Relaxed point defects in Ga3AlP4 (P-43m)

Each is one defect in a periodic cell, named by the atoms that it adds and removes. Nearby atoms may have rearranged, and its site needn't be the most stable one. Unless it was free, the lattice is the bulk crystal's, which may come from another functional.

Mo in place of one Al atom (Al5Ga18MoP24, charge -1), loosely relaxed in r2SCAN:
48
Lattice="-5.4598 -5.4598 5.4598 -5.4598 5.4598 5.4598 -5.4598 0 -10.9197" pbc="T T T"
Mo -5.462 0.002 -10.916
P -9.556 -1.356 -6.821
P -6.82 1.367 -6.833
Ga -8.194 -2.726 -5.456
Al -5.458 0.006 -5.47
Ga -8.191 2.727 -5.477
P -9.569 -4.104 -4.107
P -6.818 -1.355 -4.099
P -9.554 1.365 -4.096
Ga -10.913 -2.722 -2.739
Ga -5.458 -2.724 -2.729
Ga -8.19 0.003 -2.734
Ga -2.729 0.012 -2.731
Ga -10.929 2.727 -2.731
P -6.825 -4.089 -1.362
P -9.557 -1.352 -1.358
P -4.097 -1.363 -1.368
P -12.288 1.365 -1.361
P -6.823 1.368 -1.366
P -9.551 4.097 -1.365
Ga -8.191 -2.725 -0.002
Al -10.929 0.005 0.004
Al -5.454 0.005 -0.004
Ga -8.19 2.737 0
P -9.558 -4.09 1.358
P -12.285 -1.365 1.368
P -6.825 -1.355 1.356
P -1.361 -1.36 1.357
P -9.557 1.367 1.364
P -4.093 1.365 1.358
P -6.829 4.099 1.363
Ga -10.922 -2.724 2.726
Ga -5.465 -2.724 2.735
Ga -13.653 0.01 2.727
Ga -8.19 0.002 2.732
Ga -2.73 -0.006 2.728
Ga -5.451 2.728 2.728
P -6.81 -4.106 4.104
P -9.563 -1.354 4.097
P -6.827 1.365 4.094
P -4.107 4.106 4.104
Ga -8.184 -2.727 5.449
Al -10.925 0.007 5.466
Al -5.461 0.004 5.459
Ga -8.193 2.724 5.473
P -6.825 -1.356 6.819
P -9.563 1.365 6.831
Ga -8.191 -0.007 8.188

Mo in place of one Al atom (Al5Ga18MoP24, charge -3), loosely relaxed in r2SCAN:
48
Lattice="-5.4598 -5.4598 5.4598 -5.4598 5.4598 5.4598 -5.4598 0 -10.9197" pbc="T T T"
P -6.808 1.356 -6.848
Al -5.449 0.013 -5.466
Ga -8.172 2.738 -5.505
Ga -8.227 -2.75 -5.421
Mo -10.944 5.303 -5.433
P -9.619 -4.183 -4.187
P -6.823 -1.322 -4.101
P -9.561 1.397 -4.105
Ga -10.871 -2.766 -2.785
Ga -13.62 -0.014 -2.755
Ga -5.466 -2.688 -2.731
Ga -8.193 0.038 -2.739
Ga -2.707 0.042 -2.7
Ga -10.957 2.736 -2.713
P -6.832 -4.077 -1.367
P -4.1 -1.356 -1.359
P -14.967 -1.328 -1.399
P -9.557 -1.334 -1.372
P -6.811 1.383 -1.368
P -9.551 4.107 -1.373
P -12.303 1.358 -1.348
Ga -8.188 -2.679 -0.006
Al -10.926 0.002 0
Al -5.46 0.007 -0.002
Ga -8.19 2.755 -0.001
P -4.085 1.364 1.348
P -9.541 -4.077 1.357
P -12.28 -1.359 1.363
P -1.45 -1.373 1.429
P -6.823 -1.334 1.362
P -9.569 1.379 1.361
P -6.832 4.109 1.369
Ga -10.91 -2.693 2.724
Ga -13.671 0.04 2.694
Ga -8.185 0.035 2.729
Ga -5.419 2.748 2.722
Ga -5.502 -2.762 2.773
Ga -2.764 -0.002 2.754
P -4.124 -1.377 4.123
P -9.548 -1.33 4.096
P -6.821 1.394 4.103
P -6.741 -4.186 4.169
Ga -8.142 -2.759 5.412
Al -10.931 0.007 5.461
Al -5.462 -0.007 5.46
Ga -8.222 2.721 5.495
P -6.794 -1.383 6.791
P -9.577 1.345 6.85

Mo in place of one Al atom (Al5Ga18MoP24, charge -2, atomic moments summing to 0.5 μB), relaxed in r2SCAN:
48
Lattice="-5.4598 -5.4598 5.4598 -5.4598 5.4598 5.4598 -5.4598 0 -10.9197" pbc="T T T"
P -6.812 1.362 -6.841
Al -5.451 0.009 -5.472
Ga -8.182 2.734 -5.494
Ga -8.211 -2.741 -5.439
P -9.594 -4.145 -4.151
P -6.82 -1.338 -4.103
P -9.558 1.383 -4.101
Ga -10.889 -2.747 -2.765
Ga -5.466 -2.707 -2.729
Ga -8.193 0.02 -2.738
Ga -2.718 0.03 -2.716
Ga -10.948 2.731 -2.723
P -6.828 -4.084 -1.361
P -4.098 -1.361 -1.366
P -14.987 -1.335 -1.384
P -9.558 -1.342 -1.364
P -12.296 1.358 -1.354
P -6.818 1.376 -1.37
P -9.549 4.1 -1.372
Ga -8.189 -2.7 -0.004
Al -10.929 0.004 0.005
Al -5.455 0.007 -0.005
Ga -8.191 2.744 -0.001
P -9.55 -4.083 1.354
P -12.282 -1.365 1.367
P -1.415 -1.363 1.403
P -6.822 -1.343 1.358
P -9.563 1.373 1.366
P -4.089 1.364 1.354
P -6.834 4.1 1.367
Ga -10.913 -2.709 2.725
Ga -13.661 0.028 2.71
Ga -8.185 0.019 2.733
Ga -2.753 -0.004 2.747
Ga -5.431 2.742 2.728
Ga -5.485 -2.745 2.757
P -6.777 -4.146 4.139
P -4.114 -1.367 4.115
P -9.556 -1.34 4.098
P -6.824 1.383 4.099
Ga -8.163 -2.743 5.43
Al -10.93 0.005 5.468
Al -5.462 -0.002 5.46
Ga -8.207 2.726 5.488
Mo -5.475 5.373 5.474
P -6.806 -1.37 6.802
P -9.571 1.355 6.84
Ga -8.172 -0.012 8.172

Mo in place of one Al atom (Al5Ga18MoP24, atomic moments summing to 0.9 μB), relaxed in r2SCAN:
48
Lattice="-5.4598 -5.4598 5.4598 -5.4598 5.4598 5.4598 -5.4598 0 -10.9197" pbc="T T T"
P -6.812 1.368 -6.83
Ga -8.179 -2.707 -5.469
Al -5.453 0.006 -5.462
Ga -8.183 2.716 -5.458
P -9.556 -4.083 -4.099
P -6.815 -1.354 -4.096
P -9.552 1.358 -4.093
Ga -10.922 -2.708 -2.725
Ga -8.186 -0.001 -2.73
Ga -2.734 -0.015 -2.736
Ga -10.913 2.717 -2.725
Ga -5.462 2.73 -2.729
P -6.832 -4.089 -1.372
P -9.551 -1.355 -1.357
P -4.1 -1.368 -1.366
P -12.288 1.368 -1.359
P -6.823 1.366 -1.367
P -9.555 4.094 -1.363
Ga -8.19 -2.73 -0.002
Al -10.923 0.004 0.003
Al -5.459 0.004 -0.004
Ga -8.19 2.728 -0.002
P -9.549 -4.089 1.368
P -12.281 -1.368 1.364
P -6.829 -1.357 1.355
P -9.556 1.366 1.364
P -4.094 1.369 1.357
P -6.826 4.094 1.36
Ga -5.456 -2.709 2.721
Ga -13.647 -0.015 2.732
Ga -8.194 -0.002 2.727
Ga -2.732 0.02 2.732
Ga -10.919 2.73 2.725
Ga -5.468 2.719 2.723
P -6.826 -4.083 4.096
P -9.566 -1.353 4.093
P -4.09 -1.351 4.09
P -6.83 1.358 4.091
P -4.102 4.089 4.102
Mo -5.465 -5.451 5.462
Ga -8.202 -2.707 5.463
Al -10.929 0.007 5.459
Al -5.462 0.006 5.46
Ga -8.198 2.716 5.455
P -6.833 -1.35 6.829
P -9.568 1.367 6.828
P -6.825 4.085 6.822
Ga -8.19 0.02 8.186

Mo in place of one Al atom (Al5Ga18MoP24, charge +2, atomic moments summing to 0.9 μB), loosely relaxed in r2SCAN:
48
Lattice="-5.4598 -5.4598 5.4598 -5.4598 5.4598 5.4598 -5.4598 0 -10.9197" pbc="T T T"
P -6.815 1.375 -6.819
Ga -8.144 -2.695 -5.505
Al -5.451 0.001 -5.453
Ga -8.161 2.708 -5.41
P -9.569 -4.069 -4.11
P -6.818 -1.366 -4.099
P -9.543 1.348 -4.095
P -12.252 4.072 -4.118
Ga -2.762 -0.043 -2.765
Ga -10.949 -2.692 -2.701
Ga -8.176 -0.014 -2.725
Ga -10.855 2.706 -2.709
Ga -5.457 2.72 -2.728
P -6.828 -4.085 -1.38
P -9.544 -1.367 -1.364
P -4.114 -1.361 -1.373
P -12.271 1.37 -1.372
P -6.825 1.365 -1.376
P -9.545 4.103 -1.359
Ga -8.187 -2.738 -0.006
Al -10.901 0.004 -0.004
Al -5.477 0.002 -0.007
Ga -8.186 2.716 -0.007
P -6.829 4.106 1.343
P -9.547 -4.085 1.366
P -12.261 -1.364 1.357
P -6.831 -1.369 1.356
P -9.549 1.367 1.362
P -4.11 1.371 1.361
Ga -5.421 -2.696 2.685
Ga -13.613 -0.045 2.748
Ga -8.2 -0.012 2.711
Ga -2.748 0.061 2.747
Ga -10.92 2.72 2.713
Ga -5.521 2.712 2.694
P -6.806 -4.068 4.098
P -9.556 -1.366 4.085
P -4.079 -1.362 4.076
P -6.829 1.349 4.081
P -4.136 4.082 4.115
Al -10.922 0.002 5.438
Ga -8.215 2.707 5.394
Mo -5.465 -5.443 5.461
Ga -8.232 -2.696 5.493
Al -5.455 0.01 5.451
P -6.832 -1.358 6.827
P -9.557 1.37 6.81
Ga -8.162 0.056 8.157

Mo in place of one Al atom (Al5Ga18MoP24, charge +2, atomic moments summing to 0.9 μB), loosely relaxed in HSE06:
48
Lattice="-5.4598 -5.4598 5.4598 -5.4598 5.4598 5.4598 -5.4598 0 -10.9197" pbc="T T T"
P -6.814 1.367 -6.82
Ga -8.146 -2.697 -5.51
Al -5.454 0.003 -5.442
Ga -8.162 2.71 -5.415
P -9.581 -4.075 -4.125
P -6.823 -1.37 -4.097
P -9.547 1.35 -4.102
P -12.233 4.085 -4.138
Ga -2.757 -0.049 -2.76
Ga -10.949 -2.695 -2.7
Ga -8.172 -0.004 -2.727
Ga -10.858 2.708 -2.714
Ga -5.465 2.724 -2.726
P -6.829 -4.083 -1.391
P -9.534 -1.368 -1.372
P -4.108 -1.362 -1.361
P -12.27 1.364 -1.372
P -6.824 1.366 -1.364
P -9.56 4.107 -1.357
Ga -8.187 -2.743 -0.006
Al -10.895 -0.002 -0.011
Al -5.476 0 -0.002
Ga -8.188 2.728 -0.007
P -6.819 4.108 1.345
P -9.547 -4.085 1.376
P -12.265 -1.358 1.351
P -6.835 -1.369 1.357
P -9.548 1.365 1.352
P -4.105 1.37 1.36
Ga -5.424 -2.696 2.686
Ga -13.621 -0.049 2.746
Ga -8.201 -0.007 2.713
Ga -2.746 0.054 2.744
Ga -10.91 2.724 2.71
Ga -5.516 2.712 2.699
P -6.79 -4.079 4.113
P -9.555 -1.367 4.083
P -4.084 -1.362 4.078
P -6.827 1.35 4.085
P -4.151 4.093 4.134
Al -10.925 0.003 5.429
Ga -8.212 2.705 5.403
Mo -5.462 -5.437 5.461
Ga -8.228 -2.697 5.491
Al -5.458 0.009 5.452
P -6.832 -1.359 6.829
P -9.565 1.362 6.81
Ga -8.166 0.055 8.16

Mo in place of one Al atom (Al5Ga18MoP24, charge +1, atomic moments summing to 1.7 μB), relaxed in HSE06:
48
Lattice="-5.4598 -5.4598 5.4598 -5.4598 5.4598 5.4598 -5.4598 0 -10.9197" pbc="T T T"
P -6.822 1.37 -6.82
Ga -8.17 -2.707 -5.488
Al -5.459 0.002 -5.453
Ga -8.179 2.722 -5.434
P -9.553 -4.085 -4.093
P -6.825 -1.364 -4.097
P -9.554 1.359 -4.097
Ga -10.942 -2.706 -2.714
Ga -8.186 -0.003 -2.729
Ga -2.75 -0.022 -2.747
Ga -10.885 2.72 -2.716
Ga -5.462 2.727 -2.726
P -6.827 -4.089 -1.369
P -9.551 -1.364 -1.364
P -4.106 -1.363 -1.366
P -12.28 1.367 -1.366
P -6.826 1.365 -1.366
P -9.554 4.103 -1.359
Ga -8.191 -2.735 -0.001
Al -10.912 0.002 0
Al -5.468 0.002 -0.003
Ga -8.19 2.727 -0.002
P -9.555 -4.09 1.365
P -12.275 -1.362 1.363
P -6.829 -1.364 1.361
P -9.553 1.364 1.362
P -4.101 1.368 1.365
P -6.827 4.103 1.357
Ga -5.439 -2.706 2.71
Ga -13.631 -0.022 2.744
Ga -8.195 -0.004 2.726
Ga -2.743 0.03 2.744
Ga -10.919 2.726 2.721
Ga -5.494 2.722 2.714
P -6.826 -4.086 4.09
P -9.556 -1.364 4.095
P -4.094 -1.355 4.092
P -6.826 1.359 4.093
P -4.103 4.099 4.098
Ga -8.204 2.719 5.429
Mo -5.466 -5.449 5.466
Ga -8.21 -2.708 5.482
Al -10.924 0.002 5.451
Al -5.461 0.007 5.459
P -6.829 -1.353 6.826
P -9.561 1.369 6.82
P -6.827 4.09 6.826
Ga -8.179 0.031 8.174

Mo in place of one Al atom (Al5Ga18MoP24, charge -1), relaxed in HSE06:
48
Lattice="-5.4598 -5.4598 5.4598 -5.4598 5.4598 5.4598 -5.4598 0 -10.9197" pbc="T T T"
P -6.813 1.363 -6.836
Ga -8.198 -2.727 -5.45
Al -5.452 0.004 -5.477
Ga -8.195 2.726 -5.488
P -9.575 -4.109 -4.117
P -6.815 -1.35 -4.103
P -9.559 1.37 -4.097
Ga -10.903 -2.726 -2.741
Ga -5.464 -2.722 -2.726
Ga -8.196 0.003 -2.738
Ga -2.721 0.019 -2.724
Ga -10.944 2.728 -2.733
P -6.825 -4.096 -1.357
P -4.086 -1.37 -1.369
P -15.021 -1.345 -1.355
P -9.561 -1.347 -1.352
P -12.289 1.359 -1.352
P -6.823 1.367 -1.371
P -9.551 4.094 -1.375
Ga -8.19 -2.722 -0.002
Al -10.931 0.004 0.016
Al -5.449 0.003 -0.015
Ga -8.191 2.737 -0.003
P -9.555 -4.095 1.355
P -12.293 -1.371 1.367
P -6.82 -1.348 1.351
P -1.359 -1.348 1.359
P -9.556 1.37 1.371
P -4.093 1.36 1.353
P -6.832 4.091 1.371
Ga -10.919 -2.723 2.723
Ga -5.475 -2.726 2.736
Ga -13.658 0.019 2.72
Ga -8.186 0.003 2.735
Ga -2.734 -0.011 2.731
Ga -5.437 2.733 2.733
P -6.81 -4.103 4.113
P -4.104 -1.36 4.102
P -9.568 -1.349 4.099
P -6.823 1.371 4.095
Ga -8.186 -2.725 5.445
Al -10.929 0.003 5.475
Al -5.463 0.004 5.46
Ga -8.184 2.728 5.485
Mo -5.465 5.455 5.457
P -6.82 -1.36 6.818
P -9.566 1.365 6.832
Ga -8.188 -0.009 8.186

Mo in place of one Al atom (Al5Ga18MoP24, charge -2, atomic moments summing to 0.5 μB), relaxed in HSE06:
48
Lattice="-5.4598 -5.4598 5.4598 -5.4598 5.4598 5.4598 -5.4598 0 -10.9197" pbc="T T T"
P -9.574 -1.365 -6.804
P -6.808 1.359 -6.843
Al -5.448 0.011 -5.472
Ga -8.187 2.735 -5.505
Ga -8.218 -2.745 -5.434
P -9.602 -4.147 -4.157
P -6.818 -1.337 -4.107
P -9.561 1.385 -4.104
Ga -10.886 -2.75 -2.771
Ga -5.467 -2.705 -2.727
Ga -13.632 -0.011 -2.743
Ga -8.198 0.019 -2.743
Ga -2.707 0.038 -2.707
Ga -10.955 2.733 -2.726
P -6.834 -4.086 -1.363
P -4.09 -1.364 -1.366
P -14.989 -1.33 -1.385
P -9.564 -1.34 -1.363
P -6.819 1.376 -1.374
P -9.551 4.101 -1.375
P -12.292 1.357 -1.346
Ga -8.188 -2.695 -0.004
Al -10.927 0.005 0.014
Al -5.452 0.007 -0.013
Ga -8.191 2.746 -0.004
P -4.092 1.364 1.348
P -9.543 -4.085 1.355
P -12.288 -1.367 1.366
P -1.414 -1.359 1.402
P -6.813 -1.341 1.358
P -9.559 1.377 1.371
P -6.834 4.099 1.371
Ga -10.911 -2.709 2.722
Ga -13.67 0.034 2.701
Ga -8.182 0.017 2.736
Ga -2.751 -0.005 2.741
Ga -5.424 2.743 2.732
Ga -5.487 -2.749 2.764
P -6.768 -4.147 4.148
P -9.56 -1.34 4.101
P -6.823 1.385 4.102
Ga -8.158 -2.747 5.425
Al -10.936 0.007 5.468
Al -5.463 -0.003 5.46
Ga -8.204 2.724 5.498
Mo -5.474 5.36 5.475
P -6.807 -1.369 6.801
P -9.577 1.351 6.842

Mo in place of one Al atom (Al5Ga18MoP24, charge +3), loosely relaxed in HSE06:
48
Lattice="-5.4598 -5.4598 5.4598 -5.4598 5.4598 5.4598 -5.4598 0 -10.9197" pbc="T T T"
Ga -8.226 0.078 -8.152
P -6.823 1.376 -6.808
Mo -10.924 -5.429 -5.454
Ga -8.141 -2.686 -5.514
Al -5.466 0 -5.43
Ga -8.155 2.704 -5.382
P -9.586 -4.108 -4.12
P -6.824 -1.38 -4.08
P -9.553 1.348 -4.098
P -12.225 4.145 -4.143
Ga -2.782 -0.058 -2.772
Ga -10.97 -2.685 -2.689
Ga -8.174 -0.01 -2.721
Ga -10.827 2.699 -2.689
Ga -5.475 2.715 -2.724
P -6.823 -4.086 -1.38
P -9.529 -1.38 -1.371
P -4.119 -1.351 -1.355
P -12.275 1.373 -1.373
P -6.831 1.36 -1.361
P -9.558 4.117 -1.343
Ga -8.191 -2.756 -0.001
Al -10.889 -0.002 -0.017
Al -5.494 -0.006 0.012
Ga -8.188 2.715 -0.001
P -6.823 4.12 1.343
P -9.558 -4.085 1.378
P -6.852 -1.382 1.373
P -12.263 -1.347 1.352
P -9.548 1.36 1.357
P -4.113 1.372 1.367
Ga -5.41 -2.686 2.686
Ga -8.208 -0.01 2.72
Ga -10.909 2.711 2.717
Ga -5.55 2.701 2.683
Ga -13.603 -0.057 2.767
P -6.796 -4.115 4.126
P -9.56 -1.38 4.079
P -4.086 -1.359 4.085
P -6.825 1.348 4.092
P -4.167 4.154 4.147
Al -10.914 0.002 5.43
Ga -8.225 2.7 5.377
Ga -8.242 -2.686 5.511
Al -5.458 0.008 5.456
P -6.831 -1.355 6.828
P -9.558 1.374 6.814
Ga -8.15 0.074 8.144

Mo in place of one Al atom (Al5Ga18MoP24, charge -3), relaxed in HSE06:
48
Lattice="-5.4598 -5.4598 5.4598 -5.4598 5.4598 5.4598 -5.4598 0 -10.9197" pbc="T T T"
P -9.577 -1.372 -6.8
P -6.798 1.355 -6.847
Al -5.437 0.014 -5.466
Ga -8.181 2.732 -5.514
Ga -8.234 -2.752 -5.417
Mo -10.95 5.285 -5.428
P -9.625 -4.186 -4.191
P -6.819 -1.319 -4.11
P -9.561 1.391 -4.105
Ga -10.87 -2.769 -2.794
Ga -5.47 -2.685 -2.731
Ga -13.624 -0.006 -2.749
Ga -8.199 0.023 -2.739
Ga -2.702 0.048 -2.695
Ga -10.961 2.728 -2.718
P -6.838 -4.076 -1.367
P -4.089 -1.364 -1.36
P -14.97 -1.319 -1.394
P -9.577 -1.333 -1.366
P -6.818 1.387 -1.381
P -9.553 4.105 -1.383
P -12.3 1.356 -1.336
Ga -8.184 -2.663 -0.008
Al -10.925 0.007 0.019
Al -5.456 0.012 -0.021
Ga -8.191 2.759 -0.004
P -4.092 1.368 1.34
P -9.531 -4.071 1.353
P -12.289 -1.367 1.36
P -1.449 -1.372 1.432
P -6.801 -1.33 1.355
P -9.558 1.384 1.374
P -6.835 4.104 1.377
Ga -10.905 -2.69 2.721
Ga -13.674 0.042 2.688
Ga -8.178 0.02 2.73
Ga -2.761 0.01 2.747
Ga -5.414 2.749 2.732
Ga -5.502 -2.764 2.784
P -9.554 -1.328 4.104
P -6.823 1.392 4.101
P -6.738 -4.186 4.176
Ga -8.139 -2.761 5.407
Al -10.943 0.007 5.464
Al -5.463 -0.008 5.458
Ga -8.215 2.716 5.503
P -6.799 -1.38 6.793
P -9.587 1.344 6.85

Cl in place of one P atom (Al6ClGa18P23, charge +2), loosely relaxed in r2SCAN:
48
Lattice="-5.4598 -5.4598 5.4598 -5.4598 5.4598 5.4598 -5.4598 0 -10.9197" pbc="T T T"
P -6.845 1.329 -6.817
Ga -7.986 -2.548 -5.681
Al -5.43 0.011 -5.453
Ga -8.209 2.715 -5.454
Cl -9.594 -4.146 -4.167
P -6.798 -1.368 -4.084
P -9.549 1.346 -4.101
Ga -10.898 2.72 -2.764
Ga -8.177 0.009 -2.745
Ga -2.723 -0.024 -2.735
Ga -5.432 2.701 -2.724
Ga -11.122 -2.548 -2.553
P -14.996 -1.379 -1.379
P -9.525 -1.364 -1.367
P -4.089 -1.371 -1.37
P -12.256 1.324 -1.406
P -6.816 1.353 -1.379
P -9.566 4.061 -1.351
Ga -8.186 -2.748 0.012
Al -10.889 0.012 0.011
Al -5.461 -0.015 -0.012
Ga -8.156 2.704 0.012
P -12.251 -1.401 1.328
P -4.099 1.358 1.35
P -9.534 -4.105 1.365
P -6.822 -1.376 1.351
P -9.53 1.356 1.365
P -6.812 4.093 1.361
Ga -5.468 -2.748 2.697
Ga -8.175 -0.019 2.725
Ga -2.744 0 2.689
Ga -10.877 2.711 2.719
Ga -5.464 2.713 2.714
Ga -13.447 -0.211 2.909
P -6.824 -4.088 4.083
P -9.547 -1.372 4.082
P -4.121 -1.362 4.063
P -12.261 1.378 4.097
P -6.819 1.357 4.083
Ga -8.212 -2.751 5.443
Al -5.456 0.012 5.449
Ga -8.186 2.717 5.432
Al -5.544 5.367 5.359
Al -10.896 -0.02 5.461
P -6.845 -1.357 6.785
P -9.552 1.373 6.808
P -6.824 4.081 6.825
Ga -8.22 0.004 8.16

Cl in place of one P atom (Al6ClGa18P23), loosely relaxed in r2SCAN:
48
Lattice="-5.4598 -5.4598 5.4598 -5.4598 5.4598 5.4598 -5.4598 0 -10.9197" pbc="T T T"
P -6.83 -1.341 -9.536
Ga -8.177 0.047 -8.148
P -6.807 1.416 -6.835
Ga -8.011 -2.549 -5.661
Al -5.496 0.054 -5.458
Ga -8.188 2.695 -5.477
P -6.845 -1.341 -4.062
P -9.557 1.349 -4.099
P -4.064 1.34 -4.082
Ga -10.798 -2.803 -2.93
Ga -10.889 2.727 -2.782
Ga -5.452 -2.715 -2.728
Ga -8.247 -0.003 -2.676
Ga -2.714 -0.007 -2.702
Ga -5.418 2.675 -2.712
P -4.115 -1.347 -1.352
P -12.24 1.371 -1.432
P -6.839 1.365 -1.354
P -6.839 -4.056 -1.349
P -9.614 -1.354 -1.344
P -9.593 4.092 -1.342
Ga -8.249 -2.687 0.005
Al -10.909 0.017 0.004
Al -5.485 0.002 0.016
Ga -8.194 2.727 0.023
Cl -14.518 0.799 0.851
P -12.211 -1.445 1.351
P -6.864 -1.347 1.379
P -4.098 1.345 1.355
P -9.574 1.384 1.387
P -6.824 4.099 1.37
Ga -5.499 -2.707 2.725
Ga -5.47 2.688 2.697
Ga -8.221 0.014 2.754
Ga -13.416 -0.248 2.921
P -4.106 4.036 4.041
P -6.824 -4.064 4.13
P -9.576 -1.364 4.114
P -4.149 -1.335 4.101
P -6.846 1.378 4.101
Al -5.52 5.347 5.348
Ga -8.197 -2.689 5.507
Al -10.924 0.022 5.478
Al -5.526 0.007 5.506
Ga -8.202 2.753 5.462
P -9.592 1.424 6.831
P -6.889 -1.313 6.869
Ga -8.244 0.028 8.168

Cl in place of one P atom (Al6ClGa18P23, charge -2), loosely relaxed in r2SCAN:
48
Lattice="-5.4598 -5.4598 5.4598 -5.4598 5.4598 5.4598 -5.4598 0 -10.9197" pbc="T T T"
P -6.843 -1.287 -9.534
P -6.93 1.369 -6.801
Ga -7.958 -2.583 -5.683
Al -5.455 0.046 -5.511
Ga -8.253 2.779 -5.485
Al -10.937 -5.037 -5.083
P -6.778 -1.323 -4.125
P -9.56 1.36 -4.127
Ga -11.168 -3.096 -3.144
Ga -5.427 2.635 -2.795
Ga -10.898 2.756 -2.813
Ga -8.245 -0.072 -2.739
Ga -2.674 -0.006 -2.704
P -9.674 -1.533 -1.564
P -12.204 1.361 -1.487
P -6.775 -3.968 -1.353
P -4.09 -1.335 -1.379
P -6.862 1.326 -1.396
P -9.609 4.102 -1.4
P -15.145 -1.205 -1.209
Ga -8.241 -2.669 -0.072
Al -10.899 -0.099 -0.103
Al -5.495 0.009 -0.001
Ga -8.208 2.754 -0.022
Cl -14.155 1.004 1.05
P -9.475 -4.145 1.327
P -12.206 -1.466 1.292
P -9.576 1.313 1.317
P -6.882 -1.336 1.354
P -4.135 1.389 1.397
P -6.817 4.089 1.382
Ga -5.526 -2.729 2.702
Ga -8.228 0.01 2.743
Ga -10.887 2.752 2.688
Ga -2.799 -0.011 2.782
Ga -5.453 2.797 2.809
Ga -12.891 -0.681 3.41
P -6.833 -4.043 4.14
P -9.623 -1.369 4.057
P -4.188 -1.387 4.128
P -6.853 1.391 4.108
Ga -8.262 -2.682 5.443
Al -10.982 0.005 5.414
Al -5.542 0.013 5.51
Ga -8.194 2.773 5.482
P -6.974 -1.3 6.835
P -9.592 1.397 6.818
Ga -8.298 0.038 8.237

Cl in place of one P atom (Al6ClGa18P23, charge +1, atomic moments summing to 0.3 μB), loosely relaxed in r2SCAN:
48
Lattice="-5.4598 -5.4598 5.4598 -5.4598 5.4598 5.4598 -5.4598 0 -10.9197" pbc="T T T"
P -6.844 1.326 -6.826
Ga -7.96 -2.509 -5.714
Al -5.435 -0.001 -5.467
Ga -8.204 2.712 -5.471
Cl -9.613 -4.197 -4.175
P -6.793 -1.365 -4.092
P -9.546 1.328 -4.114
Ga -10.901 2.713 -2.773
Ga -8.178 -0.006 -2.749
Ga -2.721 -0.021 -2.747
Ga -5.432 2.699 -2.737
Ga -11.147 -2.514 -2.534
P -9.524 -1.365 -1.367
P -4.089 -1.376 -1.383
P -12.258 1.33 -1.416
P -6.817 1.353 -1.386
P -9.572 4.054 -1.36
Ga -8.182 -2.751 -0.001
Al -10.899 0 -0.008
Al -5.457 -0.01 -0.024
Ga -8.165 2.702 -0.001
P -12.249 -1.409 1.316
P -6.821 -1.374 1.339
P -4.1 1.367 1.333
P -6.814 4.087 1.348
P -9.532 -4.107 1.352
P -9.538 1.35 1.357
Ga -5.468 -2.749 2.689
Ga -8.177 -0.014 2.715
Ga -2.742 -0.002 2.678
Ga -10.884 2.707 2.711
Ga -5.464 2.713 2.707
Ga -13.439 -0.246 2.907
P -4.119 -1.356 4.045
P -6.817 -4.097 4.076
P -9.546 -1.373 4.07
P -12.267 1.367 4.081
P -6.818 1.355 4.075
Ga -8.205 -2.753 5.427
Al -10.903 -0.018 5.447
Al -5.454 0.001 5.441
Ga -8.184 2.716 5.428
Al -5.524 5.374 5.375
P -6.853 -1.354 6.778
P -9.558 1.373 6.798
P -6.822 4.079 6.816
Ga -8.219 0.002 8.154
P -9.541 -1.378 9.534

Cl in place of one P atom (Al6ClGa18P23, charge +2), loosely relaxed in HSE06:
48
Lattice="-5.4598 -5.4598 5.4598 -5.4598 5.4598 5.4598 -5.4598 0 -10.9197" pbc="T T T"
P -6.834 1.314 -6.819
Ga -7.996 -2.546 -5.679
Ga -8.202 2.714 -5.468
Al -5.428 0.01 -5.436
Cl -9.608 -4.154 -4.154
P -6.809 -1.37 -4.078
P -9.543 1.35 -4.114
P -4.075 1.351 -4.077
P -12.278 4.089 -4.085
Ga -10.898 2.709 -2.768
Ga -8.183 0.019 -2.743
Ga -2.711 -0.029 -2.734
Ga -5.437 2.706 -2.721
Ga -11.13 -2.538 -2.545
P -6.804 -4.071 -1.372
P -14.993 -1.368 -1.376
P -9.51 -1.375 -1.365
P -4.084 -1.374 -1.374
P -12.259 1.323 -1.395
P -6.814 1.352 -1.373
P -9.582 4.068 -1.356
Ga -8.183 -2.755 0.028
Al -10.877 0.01 0.004
Al -5.457 -0.021 -0.016
Ga -8.165 2.707 0.002
P -12.247 -1.397 1.316
P -6.817 -1.372 1.353
P -9.521 1.347 1.361
P -4.119 1.363 1.35
P -6.813 4.087 1.35
Ga -5.461 -2.755 2.686
Ga -8.174 -0.025 2.731
Ga -2.754 0.009 2.684
Ga -10.869 2.711 2.709
Ga -5.469 2.723 2.723
Ga -13.437 -0.222 2.916
P -6.82 -4.083 4.083
P -9.554 -1.37 4.089
P -4.128 -1.359 4.06
P -6.817 1.353 4.085
Ga -8.221 -2.757 5.443
Al -5.456 0.014 5.45
Ga -8.176 2.723 5.435
Al -5.543 5.374 5.364
Al -10.908 -0.014 5.456
P -6.848 -1.36 6.776
P -9.546 1.366 6.793
Ga -8.215 0.008 8.156
